Relaxed structures from a DFT study of Sn on Ge's site at the Lomer edge dislocation in Ge (Fd-3m)

They can include metastable forms and reference structures, such as a clean host or a free molecule. Learned potentials proposed many of the starting structures, and made any amorphous part.

The defect in the dipole's cell (Ge559Sn, charge +2), relaxed in r2SCAN:
560
Lattice="19.962 -20.1924 -2.0262 19.9653 20.1924 1.9898 0 0 16.0607" pbc="T T T"
Ge 20.056 -18.035 -0.018
Ge 22.159 -16.592 -0.023
Ge 18.184 -16.54 -0.018
Ge 20.502 -12.27 -0.022
Ge 24.507 -12.273 -0.025
Ge 16.602 -12.207 -0.017
Ge 12.664 -12.081 -0.014
Ge 10.648 -10.764 -0.009
Ge 14.674 -10.764 -0.016
Ge 18.574 -10.79 -0.019
Ge 22.508 -10.818 -0.025
Ge 26.573 -10.848 -0.026
Ge 8.64 -6.779 -0.006
Ge 12.64 -6.778 -0.013
Ge 16.522 -6.611 -0.017
Ge 20.4 -6.488 -0.024
Ge 24.432 -6.448 -0.026
Ge 28.551 -6.324 -0.011
Ge 32.672 -6.326 -0.013
Ge 10.641 -5.485 -0.008
Ge 6.773 -5.274 -0.006
Ge 14.511 -5.272 -0.011
Ge 18.361 -5.055 -0.02
Ge 22.341 -5.028 -0.024
Ge 34.82 -4.952 -0.03
Ge 26.402 -4.949 -0.025
Ge 9.393 -1.321 -0.009
Ge 11.885 -1.322 -0.006
Ge 5.638 -0.828 -0.003
Ge 15.641 -0.827 -0.016
Ge 1.612 -0.747 0
Ge 19.676 -0.746 -0.019
Ge 23.719 -0.685 -0.022
Ge 37.506 -0.687 -0.034
Ge 27.797 -0.518 -0.007
Ge 33.434 -0.518 -0.013
Ge 30.611 -4.834 0.055
Ge 19.687 -19.442 1.988
Ge 22.342 -15.159 1.985
Ge 18.369 -15.126 1.99
Ge 20.406 -13.695 1.986
Ge 24.43 -13.74 1.982
Ge 16.53 -13.577 1.99
Ge 10.642 -9.427 1.997
Ge 14.669 -9.424 1.99
Ge 18.572 -9.397 1.988
Ge 22.509 -9.366 1.982
Ge 26.57 -9.352 1.987
Ge 30.61 -9.339 1.982
Ge 8.626 -8.109 2.002
Ge 12.663 -8.108 1.996
Ge 16.6 -7.98 1.991
Ge 20.499 -7.915 1.985
Ge 24.507 -7.916 1.982
Ge 28.577 -7.839 1.99
Ge 10.639 -4.183 1.999
Ge 6.864 -3.913 2.002
Ge 14.415 -3.912 1.995
Ge 18.166 -3.639 1.986
Ge 22.154 -3.594 1.983
Ge 26.269 -3.488 1.982
Ge 34.958 -3.491 1.978
Ge 30.616 -3.243 2.004
Ge 8.866 -2.609 1.998
Ge 12.414 -2.609 2.002
Ge 5.189 -2.224 2.005
Ge 16.093 -2.221 1.993
Ge 20.049 -2.152 1.99
Ge 24.072 -2.103 1.985
Ge 37.152 -2.105 1.972
Ge 28.238 -1.963 1.98
Ge 32.99 -1.964 1.975
Ge 8.276 1.965 2.002
Ge 13.007 1.964 1.996
Ge 4.111 2.108 2.006
Ge 17.176 2.106 1.993
Ge 21.2 2.155 1.989
Ge 25.15 2.234 1.992
Ge 36.08 2.237 1.98
Ge 28.843 2.612 1.975
Ge 32.389 2.612 1.979
Ge 10.64 3.236 1.999
Ge 6.306 3.492 2.001
Ge 14.979 3.489 1.998
Ge 19.095 3.596 1.996
Ge 23.08 3.647 1.995
Ge 26.84 3.914 1.983
Ge 34.393 3.914 1.976
Ge 30.617 4.187 1.98
Ge 8.622 7.825 2
Ge 12.669 7.823 1.998
Ge 16.747 7.915 1.996
Ge 20.754 7.917 1.993
Ge 24.655 7.982 1.986
Ge 28.593 8.11 1.982
Ge 10.645 9.333 1.999
Ge 14.68 9.341 1.996
Ge 18.745 9.368 1.995
Ge 22.682 9.397 1.989
Ge 26.586 9.425 1.987
Ge 24.727 13.578 1.987
Ge 16.827 13.74 1.995
Ge 20.855 13.698 1.993
Ge 22.892 15.132 1.99
Ge 18.917 15.16 1.991
Ge 20.054 -18.036 3.996
Ge 22.157 -16.593 3.992
Ge 18.178 -16.546 3.994
Ge 20.503 -12.269 3.993
Ge 24.505 -12.276 3.992
Ge 16.601 -12.207 3.998
Ge 12.665 -12.081 4.001
Ge 26.57 -10.854 3.992
Ge 10.648 -10.763 4.006
Ge 14.674 -10.764 3.999
Ge 18.574 -10.79 3.996
Ge 22.509 -10.818 3.99
Ge 8.64 -6.778 4.009
Ge 12.64 -6.778 4.002
Ge 16.523 -6.611 3.998
Ge 20.401 -6.487 3.991
Ge 24.433 -6.449 3.989
Ge 28.561 -6.307 3.989
Ge 32.663 -6.309 3.987
Ge 10.641 -5.485 4.007
Ge 6.773 -5.274 4.009
Ge 14.512 -5.272 4.004
Ge 18.362 -5.055 3.995
Ge 22.343 -5.028 3.991
Ge 26.404 -4.952 3.989
Ge 34.818 -4.955 3.985
Ge 30.612 -4.772 4.001
Ge 9.393 -1.321 4.006
Ge 11.886 -1.322 4.009
Ge 5.636 -0.828 4.012
Ge 15.643 -0.827 3.999
Ge 1.607 -0.748 4.014
Ge 19.68 -0.746 3.995
Ge 23.727 -0.687 3.992
Ge 37.497 -0.688 3.98
Ge 27.835 -0.546 3.988
Ge 33.395 -0.547 3.982
Ge 7.863 0.549 4.01
Ge 13.417 0.548 4.004
Ge 3.762 0.691 4.013
Ge 17.524 0.689 4.001
Ge 21.572 0.748 3.998
Ge 25.608 0.831 3.994
Ge 35.624 0.832 3.98
Ge 29.369 1.323 3.983
Ge 31.863 1.322 3.986
Ge 10.644 4.772 4.006
Ge 6.439 4.954 4.009
Ge 14.849 4.951 4.005
Ge 18.911 5.029 4.002
Ge 22.889 5.06 4
Ge 26.744 5.274 3.989
Ge 34.483 5.276 3.983
Ge 30.615 5.487 3.987
Ge 8.594 6.306 4.007
Ge 12.693 6.304 4.005
Ge 16.821 6.448 4.004
Ge 20.851 6.491 4.003
Ge 24.732 6.612 3.995
Ge 28.615 6.78 3.991
Ge 32.616 6.781 3.984
Ge 14.688 10.838 4.01
Ge 18.748 10.82 4.002
Ge 22.683 10.791 3.997
Ge 26.582 10.766 3.994
Ge 24.655 12.208 3.995
Ge 16.749 12.272 4.003
Ge 20.756 12.272 3.999
Ge 12.68 12.352 4.013
Ge 23.082 16.548 3.998
Ge 19.102 16.593 4
Ge 21.206 18.038 3.996
Ge 19.687 -19.442 6.003
Ge 22.341 -15.161 6
Ge 18.369 -15.127 6
Ge 20.405 -13.696 5.999
Ge 24.427 -13.743 5.998
Ge 16.529 -13.577 6.005
Ge 10.642 -9.427 6.012
Ge 14.67 -9.424 6.006
Ge 18.573 -9.396 6.003
Ge 22.509 -9.367 5.998
Ge 26.574 -9.345 5.996
Ge 30.61 -9.336 5.995
Ge 8.626 -8.109 6.018
Ge 12.663 -8.108 6.011
Ge 16.6 -7.98 6.007
Ge 20.5 -7.914 6
Ge 24.508 -7.916 5.997
Ge 28.584 -7.827 5.995
Ge 10.639 -4.183 6.014
Ge 6.864 -3.912 6.017
Ge 14.415 -3.911 6.01
Ge 18.167 -3.639 6.001
Ge 22.157 -3.594 5.997
Ge 26.274 -3.488 5.995
Ge 34.952 -3.491 5.992
Ge 30.616 -3.236 5.994
Ge 8.866 -2.609 6.013
Ge 12.414 -2.609 6.017
Ge 5.188 -2.224 6.02
Ge 16.094 -2.222 6.008
Ge 20.051 -2.152 6.005
Ge 24.076 -2.104 6
Ge 37.148 -2.107 5.987
Ge 28.246 -1.963 5.997
Ge 32.982 -1.963 5.991
Ge 8.275 1.964 6.017
Ge 13.008 1.964 6.011
Ge 4.11 2.108 6.02
Ge 17.177 2.106 6.008
Ge 21.202 2.154 6.003
Ge 25.159 2.225 6
Ge 36.07 2.228 5.987
Ge 28.842 2.61 5.99
Ge 32.39 2.61 5.994
Ge 10.64 3.235 6.013
Ge 6.305 3.492 6.016
Ge 14.979 3.488 6.012
Ge 19.097 3.594 6.01
Ge 23.085 3.642 6.007
Ge 26.84 3.913 5.997
Ge 34.392 3.914 5.99
Ge 30.616 4.184 5.994
Ge 8.622 7.824 6.015
Ge 12.67 7.822 6.013
Ge 16.75 7.912 6.013
Ge 20.754 7.918 6.008
Ge 24.655 7.982 6.002
Ge 28.593 8.11 5.997
Ge 10.646 9.332 6.014
Ge 14.683 9.336 6.015
Ge 18.746 9.368 6.01
Ge 22.683 9.397 6.005
Ge 26.586 9.426 6.002
Ge 24.727 13.578 6.002
Ge 16.827 13.739 6.01
Ge 20.854 13.698 6.007
Ge 22.891 15.132 6.005
Ge 18.915 15.16 6.007
Ge 20.056 -18.035 8.011
Ge 22.159 -16.593 8.008
Ge 18.184 -16.54 8.006
Ge 20.501 -12.27 8.008
Ge 24.505 -12.276 8.003
Ge 16.601 -12.207 8.012
Ge 12.664 -12.082 8.016
Ge 26.57 -10.854 8
Ge 10.648 -10.764 8.021
Ge 14.674 -10.764 8.014
Ge 18.574 -10.79 8.011
Ge 22.508 -10.819 8.005
Ge 8.64 -6.778 8.024
Ge 12.64 -6.777 8.018
Ge 16.523 -6.611 8.013
Ge 20.401 -6.487 8.006
Ge 24.433 -6.449 8.004
Ge 28.561 -6.307 8.001
Ge 32.663 -6.309 8
Ge 10.641 -5.484 8.022
Ge 6.773 -5.274 8.025
Ge 14.512 -5.272 8.019
Ge 18.362 -5.055 8.01
Ge 22.343 -5.028 8.007
Ge 26.404 -4.952 8.003
Ge 34.818 -4.955 7.998
Ge 30.612 -4.772 7.987
Ge 9.393 -1.321 8.021
Ge 11.886 -1.322 8.024
Ge 5.636 -0.828 8.027
Ge 15.643 -0.827 8.014
Ge 1.607 -0.748 8.029
Ge 19.68 -0.746 8.01
Ge 23.727 -0.687 8.006
Ge 37.498 -0.688 7.994
Ge 27.836 -0.546 8.004
Ge 33.395 -0.546 7.998
Ge 7.863 0.549 8.025
Ge 13.417 0.548 8.019
Ge 3.762 0.691 8.028
Ge 17.524 0.689 8.016
Ge 21.571 0.749 8.013
Ge 25.608 0.831 8.008
Ge 35.624 0.832 7.994
Ge 29.369 1.323 8
Ge 31.863 1.322 8.002
Ge 10.644 4.77 8.021
Ge 6.439 4.953 8.024
Ge 14.85 4.95 8.019
Ge 18.912 5.027 8.016
Ge 22.889 5.06 8.01
Ge 26.744 5.274 8.004
Ge 34.483 5.275 7.998
Ge 30.614 5.487 7.999
Ge 8.594 6.304 8.022
Ge 12.693 6.302 8.02
Ge 16.823 6.444 8.019
Ge 20.851 6.491 8.015
Ge 24.732 6.612 8.01
Ge 28.615 6.78 8.005
Ge 32.616 6.781 7.998
Ge 14.684 10.844 8.019
Ge 18.748 10.82 8.018
Ge 22.682 10.791 8.012
Ge 26.582 10.766 8.009
Ge 24.654 12.208 8.01
Ge 16.749 12.272 8.018
Ge 20.755 12.272 8.014
Ge 12.672 12.364 8.019
Ge 23.08 16.548 8.013
Ge 19.1 16.593 8.015
Ge 21.204 18.037 8.011
Ge 19.692 -19.442 10.018
Ge 22.342 -15.159 10.016
Ge 18.368 -15.128 10.017
Ge 20.405 -13.696 10.015
Ge 24.43 -13.74 10.013
Ge 16.53 -13.577 10.02
Ge 10.642 -9.428 10.027
Ge 14.669 -9.424 10.02
Ge 18.572 -9.397 10.018
Ge 22.508 -9.367 10.013
Ge 26.57 -9.352 10.006
Ge 30.61 -9.339 10.007
Ge 8.626 -8.11 10.033
Ge 12.663 -8.108 10.026
Ge 16.6 -7.981 10.022
Ge 20.499 -7.915 10.015
Ge 24.507 -7.917 10.011
Ge 28.577 -7.839 10.001
Ge 10.639 -4.183 10.029
Ge 6.864 -3.912 10.032
Ge 14.415 -3.912 10.025
Ge 18.166 -3.639 10.016
Ge 22.154 -3.594 10.013
Ge 26.269 -3.488 10.009
Ge 34.958 -3.491 10.005
Ge 30.615 -3.243 9.984
Ge 8.866 -2.609 10.029
Ge 12.413 -2.609 10.033
Ge 5.189 -2.224 10.035
Ge 16.093 -2.221 10.024
Ge 20.049 -2.152 10.02
Ge 24.072 -2.103 10.015
Ge 37.152 -2.105 10.002
Ge 28.238 -1.963 10.013
Ge 32.99 -1.963 10.006
Ge 8.275 1.964 10.032
Ge 13.007 1.964 10.027
Ge 4.111 2.108 10.035
Ge 17.176 2.106 10.023
Ge 21.2 2.155 10.018
Ge 25.149 2.234 10.007
Ge 36.08 2.237 9.995
Ge 28.843 2.612 10.006
Ge 32.389 2.612 10.01
Ge 10.64 3.236 10.029
Ge 6.306 3.492 10.031
Ge 14.979 3.488 10.028
Ge 19.095 3.595 10.026
Ge 23.08 3.647 10.019
Ge 26.84 3.913 10.012
Ge 34.393 3.914 10.005
Ge 30.616 4.187 10.008
Ge 8.622 7.824 10.028
Ge 12.669 7.822 10.027
Ge 16.75 7.912 10.024
Ge 20.754 7.916 10.023
Ge 24.655 7.981 10.016
Ge 28.593 8.109 10.012
Ge 10.645 9.332 10.027
Ge 14.683 9.335 10.023
Ge 18.746 9.367 10.025
Ge 22.682 9.397 10.019
Ge 26.586 9.425 10.017
Ge 24.727 13.578 10.018
Ge 16.827 13.739 10.025
Ge 20.854 13.698 10.022
Ge 22.891 15.132 10.02
Ge 18.915 15.16 10.022
Ge 30.611 -4.834 11.933
Ge 20.056 -18.034 12.026
Ge 22.159 -16.592 12.023
Ge 18.182 -16.543 12.025
Ge 20.502 -12.27 12.024
Ge 24.507 -12.273 12.021
Ge 16.602 -12.207 12.028
Ge 12.664 -12.081 12.031
Ge 10.648 -10.764 12.036
Ge 14.674 -10.764 12.029
Ge 18.574 -10.79 12.026
Ge 22.508 -10.818 12.021
Ge 26.573 -10.848 12.019
Ge 8.64 -6.779 12.039
Ge 12.64 -6.778 12.033
Ge 16.522 -6.611 12.028
Ge 20.4 -6.488 12.021
Ge 24.432 -6.448 12.019
Ge 28.551 -6.324 12.001
Ge 32.672 -6.326 11.999
Ge 10.641 -5.485 12.038
Ge 6.773 -5.274 12.04
Ge 14.511 -5.272 12.034
Ge 18.361 -5.055 12.025
Ge 22.34 -5.028 12.022
Ge 34.82 -4.952 12.013
Ge 26.402 -4.949 12.017
Ge 9.393 -1.321 12.037
Ge 11.885 -1.322 12.039
Ge 5.638 -0.828 12.043
Ge 15.641 -0.827 12.03
Ge 1.612 -0.747 12.044
Ge 19.676 -0.746 12.025
Ge 23.719 -0.685 12.02
Ge 37.506 -0.687 12.008
Ge 27.797 -0.518 12
Ge 33.434 -0.518 11.993
Ge 7.864 0.549 12.04
Ge 13.416 0.548 12.035
Ge 3.764 0.691 12.043
Ge 17.522 0.69 12.032
Ge 21.566 0.749 12.028
Ge 25.588 0.846 12.014
Ge 35.644 0.847 12
Ge 29.367 1.321 12.014
Ge 31.865 1.321 12.017
Ge 10.643 4.772 12.036
Ge 6.439 4.954 12.039
Ge 14.849 4.951 12.034
Ge 18.91 5.029 12.032
Ge 22.889 5.059 12.028
Ge 26.743 5.273 12.019
Ge 34.484 5.275 12.013
Ge 30.614 5.487 12.016
Ge 8.594 6.306 12.037
Ge 12.693 6.304 12.035
Ge 16.821 6.448 12.034
Ge 20.851 6.49 12.032
Ge 24.731 6.612 12.025
Ge 28.615 6.779 12.02
Ge 32.616 6.78 12.014
Ge 14.688 10.837 12.028
Ge 18.748 10.82 12.032
Ge 22.682 10.791 12.027
Ge 26.582 10.765 12.024
Ge 24.655 12.208 12.025
Ge 16.749 12.272 12.032
Ge 20.756 12.271 12.029
Ge 12.68 12.351 12.025
Ge 23.081 16.548 12.028
Ge 19.102 16.593 12.03
Ge 21.206 18.038 12.026
Ge 19.692 -19.441 14.034
Ge 22.343 -15.159 14.031
Ge 18.368 -15.128 14.033
Ge 20.405 -13.696 14.031
Ge 24.43 -13.74 14.028
Ge 16.53 -13.577 14.036
Ge 10.642 -9.427 14.043
Ge 14.669 -9.424 14.036
Ge 18.573 -9.397 14.034
Ge 22.509 -9.366 14.028
Ge 26.576 -9.343 14.027
Ge 30.61 -9.338 14.025
Ge 8.626 -8.11 14.048
Ge 12.663 -8.108 14.042
Ge 16.6 -7.98 14.037
Ge 20.5 -7.914 14.031
Ge 24.508 -7.915 14.027
Ge 28.587 -7.826 14.026
Ge 10.64 -4.183 14.045
Ge 6.866 -3.913 14.047
Ge 14.414 -3.912 14.041
Ge 18.162 -3.639 14.031
Ge 22.141 -3.594 14.028
Ge 26.237 -3.486 14.026
Ge 34.989 -3.489 14.022
Sn 30.615 -3.173 14.024
Ge 8.867 -2.61 14.044
Ge 12.413 -2.609 14.048
Ge 16.091 -2.221 14.039
Ge 20.042 -2.151 14.035
Ge 24.053 -2.103 14.031
Ge 37.171 -2.106 14.017
Ge 28.132 -1.893 14.027
Ge 33.096 -1.892 14.021
Ge 8.276 1.965 14.047
Ge 13.007 1.964 14.042
Ge 17.175 2.107 14.038
Ge 21.199 2.155 14.034
Ge 25.152 2.231 14.03
Ge 36.076 2.234 14.018
Ge 28.842 2.611 14.021
Ge 32.389 2.611 14.025
Ge 10.64 3.236 14.044
Ge 6.306 3.492 14.046
Ge 14.979 3.489 14.043
Ge 19.095 3.595 14.041
Ge 23.082 3.645 14.038
Ge 26.84 3.913 14.028
Ge 34.393 3.914 14.021
Ge 30.616 4.185 14.024
Ge 8.622 7.825 14.044
Ge 12.669 7.823 14.042
Ge 16.747 7.915 14.042
Ge 20.754 7.917 14.038
Ge 24.655 7.982 14.032
Ge 28.592 8.109 14.027
Ge 10.645 9.333 14.043
Ge 14.68 9.341 14.042
Ge 18.745 9.368 14.04
Ge 22.682 9.397 14.035
Ge 26.586 9.425 14.033
Ge 24.727 13.578 14.032
Ge 16.827 13.739 14.04
Ge 20.855 13.698 14.037
Ge 22.892 15.132 14.035
Ge 18.917 15.16 14.037
Ge 5.192 -2.224 14.05
Ge 4.111 2.108 14.051
Ge 13.416 0.549 16.05
Ge 17.522 0.69 16.047
Ge 21.566 0.75 16.044
Ge 25.588 0.846 16.049
Ge 35.644 0.847 16.036
Ge 29.367 1.321 16.029
Ge 31.865 1.321 16.032
Ge 14.849 4.952 16.05
Ge 18.91 5.029 16.047
Ge 22.889 5.059 16.044
Ge 26.743 5.273 16.034
Ge 34.484 5.275 16.029
Ge 30.614 5.487 16.031
Ge 16.821 6.448 16.05
Ge 20.851 6.49 16.047
Ge 24.732 6.612 16.04
Ge 28.615 6.779 16.036
Ge 32.616 6.78 16.029
Ge 14.682 10.847 16.049
Ge 18.748 10.82 16.048
Ge 22.682 10.791 16.042
Ge 26.582 10.765 16.039
Ge 24.654 12.208 16.04
Ge 16.748 12.273 16.048
Ge 20.755 12.272 16.044
Ge 12.669 12.365 16.05
Ge 23.087 16.548 16.044
Ge 19.116 16.594 16.045
Ge 21.214 18.038 16.042
Ge 7.864 0.549 16.055
Ge 3.764 0.691 16.058
Ge 10.644 4.772 16.052
Ge 6.44 4.955 16.054
Ge 8.594 6.306 16.052
Ge 12.693 6.305 16.05
